Relaxed structures from a DFT study of F on O's site in amorphous Ga2O3

They can include metastable forms and reference structures, such as a clean host or a free molecule. Learned potentials proposed many of the starting structures, and made any amorphous part.

A periodic cell (FGa72O107, charge +1), relaxed in r2SCAN:
180
Lattice="12.8193 0 0 0 12.8193 0 0 0 12.8193" pbc="T T T"
O 3.833 7.944 0.135
Ga 8.288 9.403 0.141
O 11.996 9.607 0.075
O 2.656 12.606 0.16
O 10.629 2.281 0.288
Ga 11.511 3.882 0.359
O 8.122 3.85 0.532
Ga 6.494 1.741 0.647
O 1.723 9.848 0.585
O 5.709 0.074 0.666
Ga 1.568 1.2 0.738
O 8.135 11.164 0.731
Ga 1.856 4.667 0.919
Ga 4.773 6.459 0.943
O 10.493 12.223 0.886
O 0.494 7.343 0.95
Ga 3.162 11.002 1.026
O 0.082 0.332 1.44
O 6.565 5.567 1.379
Ga 11.509 6.809 1.36
O 8.61 8.2 1.409
O 2.021 2.837 1.496
Ga 11.177 1.103 1.607
O 11.013 5.086 1.715
Ga 0.229 9.111 1.802
O 3.544 5.468 1.87
Ga 7.38 7.097 2.04
O 4.825 10.713 2.027
O 5.658 7.824 2.054
Ga 9.088 11.987 2.185
Ga 7.324 4.022 2.279
O 6.575 2.326 2.362
O 12.043 2.803 2.468
O 1.034 5.037 2.629
O 11.511 8.162 2.576
Ga 5.567 12.383 2.557
O 12.411 10.549 2.821
O 2.389 11.363 2.82
O 4.328 0.997 2.857
O 9.825 0.796 2.951
O 1.606 8.419 3.025
Ga 0.515 12.158 3.018
Ga 1.05 3.002 3.091
Ga 5.388 9.319 3.086
O 7.336 12.221 3.104
O 8.857 3.975 3.331
Ga 10.802 3.949 3.352
O 1.605 0.985 3.457
Ga 1.448 6.622 3.533
O 9.469 10.728 3.52
Ga 5.08 2.56 3.571
O 5.77 4.382 3.644
Ga 4.063 5.145 3.637
Ga 10.915 9.523 3.728
O 7.841 6.643 3.776
Ga 3.163 0.022 4.046
Ga 2.369 9.75 4.02
O 6.965 9.439 4.086
O 3.411 3.457 4.157
O 4.106 9.1 4.377
O 12.382 0.044 4.531
Ga 7.859 11.041 4.501
O 4.837 12.035 4.527
O 3.008 6.35 4.564
Ga 8.683 5.237 4.66
O 10.556 5.394 4.679
Ga 9.687 1.261 4.755
Ga 8.094 8.137 4.835
O 10.9 2.696 4.891
O 9.912 8.246 4.873
O 0.928 3.067 4.957
O 0.46 6.833 5.152
O 1.631 10.886 5.163
Ga 0.806 1.18 5.333
O 5.696 2.05 5.269
O 11.619 9.994 5.445
Ga 5.824 0.272 5.665
O 2.516 0.582 5.802
O 8.371 2.077 5.78
Ga 2.55 3.507 5.805
Ga 11.662 6.294 5.849
Ga 11.702 11.784 5.845
O 7.366 12.138 5.922
O 10.03 12.582 5.903
O 7.581 4.913 6.055
Ga 4.26 8.741 6.193
Ga 6.577 3.325 6.274
O 8.599 9.954 6.323
Ga 1.947 6.804 6.367
O 2.437 8.625 6.436
Ga 11.62 3.163 6.505
O 7.306 7.616 6.452
Ga 10.383 9.161 6.571
O 12.351 4.809 6.791
O 2.366 5.025 6.902
O 5.514 9.87 6.93
Ga 1.501 10.541 6.928
O 0.002 1.812 6.979
O 5.211 4.505 6.992
Ga 6.316 6.069 7.012
O 4.759 7.248 7.222
O 10.891 7.407 7.188
O 0.116 11.863 7.211
O 3.191 2.599 7.3
Ga 8.855 11.746 7.253
O 5.018 0.263 7.395
Ga 7.239 9.225 7.435
Ga 3.15 0.685 7.547
Ga 8.836 2.106 7.559
O 3.022 11.332 7.789
O 10.355 3.108 7.899
O 7.232 2.874 7.991
O 10.461 10.553 7.955
Ga 5.506 11.432 7.952
O 0.955 6.861 8.11
O 8.953 0.446 8.346
Ga 3.661 4.174 8.266
Ga 0.585 5.05 8.359
O 7.323 11.087 8.383
O 0.673 9.853 8.529
Ga 0.213 1.274 8.727
Ga 12.06 11.095 8.819
O 6.713 5.837 8.859
Ga 10.884 6.84 8.962
Ga 4.293 7.363 9.022
O 1.984 0.75 9.111
O 11.709 0.101 9.2
O 2.933 8.582 9.241
O 7.568 8.749 9.205
Ga 6.674 3.999 9.312
O 11.735 5.237 9.337
Ga 0.931 8.222 9.346
Ga 3.248 10.34 9.294
O 1.731 4.052 9.355
O 3.661 5.722 9.434
O 4.922 3.39 9.584
O 5.018 10.728 9.623
Ga 10.889 3.591 9.74
Ga 10.068 0.565 9.81
O 12.468 2.629 9.886
O 9.316 6.679 9.871
O 11.822 8.119 9.925
Ga 7.309 7.125 10.091
Ga 6.937 10.29 10.12
O 9.686 2.254 10.337
O 5.399 7.841 10.386
F 2.161 11.226 10.631
O 7.633 3.915 10.839
O 4.24 0.646 10.897
O 12.263 11.021 10.852
Ga 2.4 0.327 10.969
Ga 1.114 3.244 10.967
O 6.818 11.952 11.021
Ga 4.514 2.482 11.129
O 9.671 12.182 11.095
Ga 3.555 5.179 11.178
O 1.271 8.497 11.181
O 2.993 3.441 11.569
O 10.353 4.346 11.611
Ga 9.447 5.945 11.572
Ga 11.126 8.493 11.589
O 1.205 1.473 11.72
O 9.687 9.648 11.746
O 7.686 6.449 11.822
O 6.813 9.356 11.836
Ga 4.998 8.898 11.884
Ga 0.71 10.13 11.851
Ga 5.181 12.134 11.875
Ga 9.04 2.812 12.039
O 5.088 5.596 12.101
O 4.235 10.582 12.203
Ga 10.854 11.178 12.196
Ga 8.193 12.375 12.157
Ga 6.764 4.732 12.314
O 2.264 5.862 12.308
O 5.623 2.967 12.468
O 0.376 4.09 12.516
O 10.71 6.966 12.501
O 8.06 1.288 12.619
Ga 1.978 7.652 12.677

A periodic cell (FGa72O107, charge +1), relaxed in HSE06:
180
Lattice="12.8193 0 0 0 12.8193 0 0 0 12.8193" pbc="T T T"
O 3.829 7.933 0.122
Ga 8.278 9.417 0.132
O 11.99 9.601 0.074
O 2.654 12.611 0.167
O 10.621 2.299 0.3
Ga 11.504 3.896 0.349
O 8.108 3.849 0.526
Ga 6.498 1.748 0.644
O 1.715 9.861 0.591
O 5.711 0.082 0.667
Ga 1.562 1.2 0.732
O 8.147 11.178 0.716
Ga 1.853 4.663 0.928
Ga 4.771 6.454 0.941
O 0.493 7.351 0.947
O 10.499 12.23 0.88
Ga 3.153 11.009 1.031
O 6.57 5.582 1.374
Ga 11.509 6.819 1.354
O 8.577 8.212 1.395
O 0.08 0.351 1.456
O 2.004 2.834 1.499
Ga 11.172 1.112 1.605
O 11.033 5.095 1.714
Ga 0.229 9.113 1.807
O 3.547 5.462 1.865
Ga 7.364 7.111 2.047
O 4.811 10.721 2.038
O 5.639 7.826 2.064
Ga 9.094 11.99 2.176
Ga 7.32 4.033 2.272
O 6.578 2.337 2.354
O 12.033 2.809 2.483
O 1.045 5.039 2.634
O 11.504 8.172 2.567
Ga 5.567 12.389 2.554
O 12.414 10.551 2.819
O 2.385 11.367 2.836
O 4.341 1.008 2.863
O 9.835 0.789 2.954
O 1.595 8.415 3.037
Ga 0.514 12.159 3.022
Ga 1.031 2.997 3.089
Ga 5.374 9.322 3.092
O 7.336 12.22 3.087
O 8.858 4.003 3.318
Ga 10.796 3.958 3.354
O 1.607 0.985 3.462
Ga 1.456 6.619 3.546
O 9.461 10.728 3.508
Ga 5.098 2.565 3.579
O 5.772 4.387 3.625
Ga 4.063 5.14 3.627
Ga 10.908 9.526 3.723
O 7.843 6.661 3.776
Ga 3.171 0.036 4.039
Ga 2.362 9.749 4.022
O 6.956 9.447 4.085
O 3.436 3.459 4.175
O 4.097 9.106 4.385
O 12.397 0.039 4.542
Ga 7.852 11.048 4.481
O 4.842 12.053 4.52
O 3.016 6.343 4.558
Ga 8.681 5.253 4.652
O 10.554 5.396 4.688
Ga 9.703 1.256 4.757
Ga 8.085 8.15 4.839
O 10.9 2.702 4.896
O 9.898 8.259 4.87
O 0.945 3.06 4.954
O 0.465 6.814 5.162
O 1.608 10.851 5.178
Ga 0.819 1.178 5.332
O 5.723 2.052 5.271
O 11.602 9.997 5.437
Ga 5.833 0.274 5.664
O 2.52 0.57 5.802
O 8.388 2.069 5.78
Ga 2.556 3.519 5.804
Ga 11.708 11.778 5.846
Ga 11.669 6.278 5.861
O 7.372 12.135 5.908
O 10.038 12.576 5.899
O 7.58 4.918 6.042
Ga 4.259 8.728 6.197
Ga 6.589 3.33 6.28
O 8.596 9.951 6.334
Ga 1.941 6.796 6.38
O 7.302 7.621 6.45
Ga 11.626 3.151 6.51
O 2.447 8.601 6.457
Ga 10.379 9.159 6.564
O 12.359 4.795 6.801
O 2.384 5.03 6.902
O 5.508 9.865 6.927
Ga 1.5 10.543 6.941
O 0.009 1.803 6.976
O 5.228 4.505 7.003
Ga 6.326 6.071 7.019
O 4.776 7.251 7.238
O 10.893 7.404 7.184
Ga 8.853 11.74 7.244
O 0.109 11.851 7.22
O 3.19 2.606 7.298
O 5.012 0.25 7.385
Ga 7.231 9.229 7.434
Ga 3.155 0.698 7.541
Ga 8.844 2.095 7.553
O 3.022 11.316 7.795
O 10.364 3.088 7.899
Ga 5.489 11.421 7.948
O 7.251 2.879 7.987
O 10.465 10.545 7.95
O 0.95 6.855 8.123
O 8.968 0.438 8.339
Ga 3.678 4.179 8.259
Ga 0.571 5.051 8.378
O 7.308 11.09 8.377
O 0.673 9.849 8.536
Ga 0.216 1.265 8.722
Ga 12.056 11.087 8.821
O 6.732 5.832 8.858
Ga 10.881 6.846 8.959
Ga 4.289 7.358 9.029
O 1.99 0.749 9.102
O 11.72 0.094 9.212
O 7.548 8.754 9.202
Ga 6.68 3.994 9.308
O 11.712 5.234 9.328
O 2.931 8.574 9.257
Ga 3.24 10.33 9.297
O 1.725 4.074 9.371
O 3.68 5.711 9.441
Ga 0.928 8.221 9.351
O 4.933 3.379 9.575
O 5.009 10.718 9.618
Ga 10.894 3.579 9.735
Ga 10.074 0.56 9.806
O 12.48 2.63 9.872
O 9.32 6.702 9.873
O 11.824 8.108 9.935
Ga 7.305 7.129 10.086
Ga 6.917 10.292 10.113
O 9.705 2.247 10.345
O 5.396 7.84 10.389
F 2.167 11.232 10.63
O 7.632 3.905 10.836
O 4.239 0.645 10.908
O 12.258 11.009 10.858
Ga 2.405 0.33 10.963
Ga 1.116 3.244 10.969
O 6.807 11.947 11.023
Ga 4.522 2.48 11.121
O 9.67 12.185 11.093
Ga 3.552 5.169 11.182
O 1.271 8.495 11.187
O 2.999 3.431 11.556
O 10.347 4.351 11.607
Ga 9.447 5.95 11.563
Ga 11.119 8.495 11.591
O 1.212 1.47 11.715
O 7.684 6.436 11.802
O 6.805 9.362 11.829
O 9.688 9.652 11.751
Ga 4.994 8.899 11.882
Ga 0.699 10.117 11.86
Ga 5.179 12.136 11.887
Ga 9.035 2.816 12.036
O 5.084 5.584 12.106
Ga 8.188 12.383 12.141
O 4.241 10.584 12.214
Ga 10.848 11.178 12.194
Ga 6.763 4.731 12.305
O 2.263 5.849 12.315
O 5.628 2.96 12.457
O 0.374 4.081 12.517
O 10.698 6.972 12.501
O 8.055 1.291 12.607
Ga 1.974 7.638 12.672

A periodic cell (FGa72O107, charge -1), relaxed in r2SCAN:
180
Lattice="12.8193 0 0 0 12.8193 0 0 0 12.8193" pbc="T T T"
Ga 8.258 9.359 0.145
O 3.875 7.965 0.151
O 11.982 9.651 0.162
O 10.67 2.302 0.269
Ga 11.563 3.904 0.314
O 8.118 3.822 0.53
O 3.047 12.652 0.46
Ga 1.742 1.124 0.628
Ga 6.547 1.796 0.637
O 5.87 0.075 0.694
O 1.756 9.769 0.673
O 8.199 11.139 0.731
Ga 1.926 4.618 0.806
Ga 4.806 6.483 0.926
O 10.553 12.236 0.889
O 0.514 7.35 1.001
Ga 3.167 10.945 1.134
Ga 11.507 6.868 1.295
O 0.185 0.381 1.421
O 2.067 2.804 1.424
O 6.607 5.584 1.372
O 8.605 8.18 1.431
Ga 11.253 1.115 1.573
O 11.052 5.12 1.663
O 3.611 5.423 1.81
Ga 0.238 9.12 1.847
O 4.868 10.717 2.05
Ga 7.38 7.102 2.099
O 5.649 7.797 2.122
Ga 9.134 12.012 2.169
Ga 7.343 4.043 2.28
O 6.623 2.338 2.372
O 12.074 2.822 2.438
O 1.101 4.999 2.547
O 11.495 8.171 2.582
Ga 5.615 12.398 2.552
O 9.884 0.812 2.939
O 4.391 1.005 2.88
O 12.433 10.569 2.857
O 2.39 11.327 2.946
Ga 1.103 2.984 3.015
Ga 0.555 12.18 2.996
O 1.581 8.411 3.098
Ga 5.383 9.322 3.114
O 7.384 12.233 3.09
O 8.886 4.009 3.31
Ga 10.83 3.969 3.309
O 1.648 1.008 3.454
Ga 1.464 6.582 3.471
O 9.495 10.743 3.506
Ga 5.146 2.556 3.593
Ga 4.107 5.135 3.577
O 5.828 4.394 3.651
Ga 10.925 9.539 3.729
O 7.838 6.65 3.829
Ga 3.207 0.024 4.03
O 3.477 3.449 4.123
O 6.985 9.442 4.064
Ga 2.308 9.695 4.177
O 4.094 9.094 4.378
O 12.418 0.052 4.517
O 3.028 6.307 4.504
Ga 7.885 11.043 4.478
O 4.88 12.041 4.545
Ga 8.701 5.234 4.672
O 10.574 5.4 4.653
Ga 9.732 1.254 4.754
O 10.924 2.717 4.854
O 0.977 3.098 4.902
Ga 8.09 8.158 4.881
O 9.914 8.245 4.867
O 0.478 6.782 5.104
Ga 0.836 1.219 5.284
O 5.748 2.049 5.296
O 1.543 10.857 5.279
O 11.603 10.009 5.458
Ga 5.862 0.26 5.705
O 2.53 0.571 5.774
O 8.429 2.098 5.786
Ga 2.594 3.542 5.751
Ga 11.682 6.294 5.816
Ga 11.754 11.797 5.846
O 7.447 12.191 5.87
O 10.076 12.595 5.917
O 7.621 4.92 6.087
Ga 4.267 8.702 6.184
Ga 6.595 3.347 6.298
Ga 1.945 6.789 6.334
O 8.566 9.941 6.274
O 2.445 8.579 6.352
Ga 11.61 3.18 6.482
O 7.305 7.631 6.493
Ga 10.362 9.153 6.554
O 12.369 4.811 6.769
O 5.525 9.876 6.797
O 12.787 1.808 6.914
O 2.389 5.033 6.866
O 5.238 4.533 7.007
Ga 6.331 6.092 7.064
Ga 1.533 10.63 7.053
O 3.271 2.644 7.229
O 10.904 7.386 7.152
Ga 8.809 11.746 7.244
O 4.768 7.273 7.275
O 0.075 11.938 7.3
O 5.028 0.243 7.401
Ga 3.194 0.762 7.487
Ga 7.21 9.28 7.452
Ga 8.852 2.092 7.571
O 3.126 11.287 7.833
O 10.374 3.094 7.896
O 10.373 10.521 7.933
Ga 5.202 11.309 7.927
O 7.239 2.856 8.007
O 1.012 6.854 8.098
Ga 3.65 4.209 8.279
Ga 0.632 5.041 8.331
O 7.228 11.105 8.328
O 8.995 0.431 8.355
O 0.582 9.827 8.466
Ga 0.152 1.137 8.62
Ga 11.942 10.99 8.85
O 1.959 0.788 8.926
O 6.751 5.816 8.886
Ga 10.924 6.765 8.911
Ga 4.205 7.509 9.041
O 7.53 8.779 9.22
O 1.791 4.009 9.286
Ga 6.658 3.98 9.33
O 11.785 5.167 9.307
Ga 0.981 8.247 9.343
O 2.888 8.76 9.259
O 3.631 5.811 9.412
O 11.736 12.814 9.388
O 4.888 3.432 9.614
O 4.993 10.539 9.597
Ga 10.961 3.531 9.735
Ga 3.077 10.614 9.683
O 12.528 2.54 9.837
O 9.345 6.676 9.802
Ga 10.053 0.508 9.865
O 11.922 7.951 9.878
Ga 7.283 7.153 10.094
Ga 6.846 10.362 10.095
O 9.737 2.228 10.343
O 5.369 7.801 10.411
Ga 2.358 0.011 10.663
O 11.883 10.497 10.721
O 7.636 3.868 10.843
O 4.199 0.69 10.885
Ga 1.2 3.153 10.897
O 6.646 11.97 11.067
O 9.542 12.142 11.122
Ga 4.429 2.499 11.168
Ga 3.586 5.3 11.164
O 1.258 8.581 11.218
Ga 11.205 8.614 11.449
Ga 9.524 6.009 11.518
O 1.565 1.443 11.606
O 3.006 3.596 11.611
O 10.369 4.363 11.588
O 7.742 6.443 11.79
O 6.803 9.361 11.832
O 9.641 9.572 11.771
Ga 4.994 8.935 11.857
Ga 0.639 10.178 11.927
F 0.834 11.964 11.857
Ga 9.069 2.819 12.028
Ga 4.987 12.236 12.012
O 5.14 5.627 12.09
O 4.187 10.569 12.226
Ga 10.721 11.121 12.215
Ga 8.028 12.362 12.174
Ga 6.799 4.742 12.3
O 2.273 5.959 12.298
O 0.419 4.039 12.429
O 10.784 7.049 12.413
O 5.602 2.974 12.476
O 8.101 1.293 12.614
Ga 1.991 7.748 12.726

A periodic cell (FGa72O107, charge -1), relaxed in HSE06:
180
Lattice="12.8193 0 0 0 12.8193 0 0 0 12.8193" pbc="T T T"
O 3.877 7.955 0.134
Ga 8.251 9.38 0.138
O 11.984 9.655 0.157
O 10.66 2.32 0.281
Ga 11.553 3.918 0.302
O 8.108 3.829 0.521
O 3.028 12.655 0.474
Ga 1.729 1.125 0.628
Ga 6.541 1.796 0.632
O 5.856 0.081 0.689
O 1.761 9.769 0.679
O 8.202 11.159 0.717
Ga 1.913 4.622 0.823
Ga 4.804 6.479 0.925
O 10.55 12.244 0.881
O 0.509 7.361 0.992
Ga 3.165 10.953 1.132
Ga 11.508 6.877 1.288
O 0.175 0.399 1.437
O 2.045 2.807 1.426
O 6.61 5.598 1.367
O 8.567 8.197 1.42
Ga 11.244 1.123 1.571
O 11.069 5.128 1.659
O 3.613 5.42 1.808
Ga 0.238 9.12 1.848
Ga 7.362 7.115 2.105
O 5.63 7.797 2.134
O 4.855 10.72 2.064
Ga 9.137 12.013 2.163
Ga 7.34 4.051 2.268
O 6.622 2.348 2.359
O 12.062 2.829 2.454
Ga 5.613 12.4 2.545
O 1.108 5.005 2.559
O 11.487 8.181 2.569
O 9.891 0.804 2.942
O 4.403 1.012 2.888
O 12.437 10.569 2.852
Ga 1.084 2.978 3.015
O 2.387 11.331 2.957
Ga 0.552 12.182 2.997
O 1.571 8.404 3.108
Ga 5.371 9.323 3.123
O 7.381 12.229 3.076
O 8.886 4.033 3.296
Ga 10.822 3.977 3.311
O 1.65 1.007 3.456
Ga 1.475 6.578 3.495
O 9.487 10.74 3.494
Ga 5.162 2.56 3.599
O 5.829 4.396 3.632
Ga 4.109 5.129 3.569
Ga 10.919 9.541 3.722
O 7.841 6.665 3.826
Ga 3.213 0.033 4.024
O 3.501 3.451 4.141
O 6.975 9.447 4.068
Ga 2.307 9.703 4.161
O 4.083 9.097 4.39
O 12.434 0.045 4.527
O 3.039 6.298 4.502
Ga 7.879 11.046 4.463
O 4.884 12.055 4.539
Ga 8.695 5.246 4.664
O 10.569 5.398 4.663
Ga 9.747 1.249 4.756
O 10.924 2.722 4.859
O 0.994 3.089 4.901
Ga 8.083 8.167 4.884
O 9.903 8.255 4.864
O 0.482 6.764 5.121
Ga 0.848 1.214 5.285
O 5.77 2.05 5.298
O 1.534 10.821 5.291
O 11.589 10.01 5.446
Ga 5.868 0.259 5.703
Ga 2.599 3.556 5.749
O 2.533 0.559 5.773
O 8.444 2.086 5.782
Ga 11.685 6.275 5.828
Ga 11.76 11.788 5.846
O 7.449 12.184 5.861
O 10.084 12.587 5.912
O 7.612 4.922 6.071
Ga 4.262 8.692 6.193
Ga 6.594 3.354 6.306
O 8.565 9.937 6.281
Ga 1.934 6.785 6.359
O 2.454 8.553 6.388
Ga 11.615 3.165 6.486
O 7.3 7.633 6.489
Ga 10.361 9.151 6.545
O 12.373 4.795 6.778
O 5.517 9.868 6.805
O 12.795 1.797 6.913
O 2.4 5.038 6.87
O 5.246 4.534 7.02
Ga 6.336 6.093 7.07
O 10.909 7.383 7.149
Ga 1.534 10.62 7.061
O 3.266 2.652 7.226
Ga 8.811 11.74 7.235
O 4.782 7.275 7.29
O 0.074 11.918 7.3
O 5.017 0.23 7.389
Ga 7.204 9.282 7.449
Ga 3.198 0.779 7.479
Ga 8.856 2.084 7.561
O 3.127 11.259 7.838
O 10.38 3.075 7.896
O 10.382 10.516 7.924
Ga 5.191 11.301 7.925
O 7.253 2.861 8.001
O 1.005 6.845 8.118
O 9.003 0.426 8.347
Ga 3.65 4.211 8.283
Ga 0.618 5.039 8.349
O 7.222 11.103 8.321
O 0.591 9.826 8.48
Ga 0.163 1.137 8.621
Ga 11.944 10.987 8.849
O 1.968 0.777 8.918
O 6.766 5.811 8.883
Ga 10.924 6.776 8.912
Ga 4.205 7.499 9.049
O 7.523 8.781 9.215
O 1.786 4.016 9.291
Ga 6.659 3.977 9.324
O 11.765 5.165 9.298
O 2.891 8.746 9.287
O 3.639 5.802 9.426
Ga 0.98 8.247 9.354
O 11.741 12.816 9.373
O 4.894 3.421 9.603
O 4.992 10.549 9.602
Ga 10.963 3.524 9.729
Ga 3.075 10.605 9.679
O 12.536 2.544 9.828
O 9.35 6.691 9.802
Ga 10.062 0.511 9.853
O 11.922 7.947 9.89
Ga 7.283 7.154 10.086
Ga 6.841 10.361 10.086
O 9.752 2.225 10.351
O 5.374 7.804 10.409
Ga 2.366 0.012 10.667
O 11.883 10.499 10.722
O 7.631 3.861 10.837
O 4.201 0.687 10.898
Ga 1.202 3.152 10.902
O 6.661 11.967 11.063
O 9.558 12.155 11.119
Ga 4.437 2.496 11.159
Ga 3.581 5.291 11.176
O 1.256 8.582 11.226
Ga 9.524 6.017 11.51
Ga 11.204 8.622 11.454
O 1.561 1.438 11.604
O 3.009 3.584 11.597
O 10.364 4.371 11.585
O 7.741 6.433 11.771
O 6.8 9.369 11.823
O 9.646 9.585 11.78
Ga 4.995 8.936 11.851
Ga 0.641 10.175 11.934
F 0.829 11.957 11.863
Ga 9.062 2.825 12.023
Ga 5.007 12.227 11.998
O 5.136 5.618 12.094
O 4.2 10.573 12.235
Ga 10.728 11.127 12.211
Ga 8.045 12.375 12.158
Ga 6.799 4.743 12.289
O 2.273 5.949 12.312
O 0.414 4.036 12.43
O 10.771 7.059 12.415
O 5.606 2.969 12.463
O 8.091 1.301 12.603
Ga 1.99 7.744 12.725
